Relaxed structures: P-3m1 CaI2(0001) on P63/m Si3N4(0001)

3 cells of CaI2(0001) on 1 of Si3N4(0001), with [1-100] along [11-20]; the film is strained by −1.9% and −1.9% in the plane and +1.8% along its normal. The learned potential PET-MAD placed the film on the substrate, for up to three pairs of terminations. DFT then relaxed up to 6 Å on each side of the interface, with the rest of the substrate held and the rest of the film rigid, and the same atoms of each slab alone.

The interface (9 Ca, 18 I, 52 N and 39 Si atoms), relaxed in r2SCAN+rVV10:
118
Lattice="7.5971 0 0 -3.7985 6.5793 0 0 0 51.2" pbc="T T F"
N -0.004 4.39 6.731
N 5.223 0.261 6.924
N 1.411 1.934 6.931
N 4.756 4.396 6.928
Si 0.042 2.711 7.197
Si -1.481 5.187 7.199
Si 1.431 5.266 7.194
Si 5.189 1.179 8.329
Si 2.226 1.498 8.33
Si 3.978 3.906 8.331
N 3.799 2.194 8.387
N -1.04 2.274 8.427
N 2.345 4.546 8.428
N -1.315 6.343 8.429
N 5.251 0.237 9.85
N -0.002 4.386 9.848
N 1.377 1.915 9.85
Si -0.185 2.654 9.901
N 4.764 4.431 9.851
Si 1.59 5.095 9.903
Si -1.41 5.412 9.904
Si 5.178 1.157 11.313
Si 2.211 1.518 11.312
N -1.023 2.185 11.326
N 3.799 2.193 11.317
Si 4.006 3.905 11.313
N 2.416 4.599 11.326
N -1.394 6.373 11.327
N 5.205 0.201 12.769
N 1.37 1.972 12.769
Si -0.215 2.672 12.769
N 0 4.386 12.769
N 4.821 4.407 12.769
Si 1.592 5.057 12.769
Si -1.377 5.43 12.769
Si 5.176 1.149 14.22
Si 2.206 1.522 14.22
N -1.022 2.172 14.22
N 3.799 2.193 14.22
Si 4.014 3.907 14.22
N 2.428 4.608 14.22
N -1.406 6.378 14.22
N 5.205 0.201 15.671
N 1.37 1.972 15.671
Si -0.215 2.672 15.671
N 0 4.386 15.671
N 4.821 4.407 15.671
Si 1.592 5.057 15.671
Si -1.377 5.43 15.671
Si 5.176 1.149 17.123
Si 2.206 1.522 17.123
N -1.022 2.172 17.123
N 3.799 2.193 17.123
Si 4.014 3.907 17.123
N 2.428 4.608 17.123
N -1.406 6.378 17.123
N 5.205 0.201 18.574
N 1.37 1.972 18.574
Si -0.215 2.672 18.574
N 0 4.386 18.574
N 4.821 4.407 18.574
Si 1.592 5.057 18.574
Si -1.377 5.43 18.574
Si 5.177 1.153 20.035
Si 2.208 1.519 20.035
N -1.022 2.181 20.02
N 3.799 2.193 20.031
Si 4.01 3.907 20.035
N 2.421 4.604 20.02
N -1.399 6.374 20.02
N 5.233 0.226 21.492
N 1.378 1.935 21.492
Si -0.192 2.659 21.455
N 0 4.386 21.501
N 4.786 4.419 21.492
Si 1.592 5.083 21.455
Si -1.399 5.416 21.455
N -1.04 2.235 22.919
N 2.383 4.56 22.919
N -1.342 6.362 22.919
Si 5.179 1.158 23.006
Si 2.212 1.515 23.006
N 3.799 2.193 22.986
Si 4.005 3.906 23.006
Si -0.024 2.691 24.199
Si 1.481 5.213 24.199
Si -1.456 5.255 24.199
N 5.214 0.228 24.408
N 1.39 1.95 24.408
N 4.794 4.401 24.408
N 0.001 4.386 24.56
I 2.528 0.04 26.802
I 6.299 2.168 26.801
I 2.571 4.371 26.801
Ca 1.233 2.21 28.576
Ca -2.5 4.407 28.576
Ca 1.269 6.541 28.577
I 3.799 2.193 30.346
I 0.001 0 30.388
I 0.001 4.386 30.416
I 2.533 0.002 33.825
I -1.265 2.195 33.825
I 2.533 4.388 33.825
Ca 5.066 0.003 35.644
Ca 1.268 2.196 35.644
Ca -2.531 4.389 35.644
I 0.002 0.003 37.462
I 3.8 2.196 37.462
I 0.002 4.389 37.462
I 2.534 0.003 40.912
I -1.265 2.196 40.912
I 2.534 4.389 40.912
Ca 5.061 0.005 42.729
Ca 1.262 2.198 42.729
Ca 5.061 4.391 42.729
I -0.001 0.004 44.535
I 3.798 2.197 44.535
I -0.001 4.391 44.535

The strained slab of P-3m1 CaI2(0001) alone (9 Ca and 18 I atoms), relaxed in r2SCAN+rVV10:
27
Lattice="7.5971 0 0 -3.7985 6.5793 0 0 0 32" pbc="T T F"
I 2.539 0.003 7.1
I -1.26 2.196 7.102
I 2.537 4.392 7.102
Ca 5.069 0.004 8.913
Ca 1.273 2.196 8.91
Ca -2.526 4.391 8.909
I 0.005 0.007 10.723
I 3.805 2.2 10.725
I 0.004 4.392 10.724
I 2.533 0.004 14.19
I -1.266 2.197 14.19
I 2.533 4.39 14.19
Ca 5.066 0.005 16.009
Ca 1.267 2.198 16.009
Ca -2.531 4.391 16.009
I 0.001 0.005 17.827
I 3.8 2.198 17.827
I 0.001 4.391 17.827
I 2.533 0.005 21.277
I -1.265 2.198 21.277
I 2.533 4.391 21.277
Ca 5.06 0.007 23.094
Ca 1.262 2.2 23.094
Ca -2.537 4.393 23.094
I -0.001 0.006 24.9
I 3.797 2.2 24.9
I -0.001 4.393 24.9
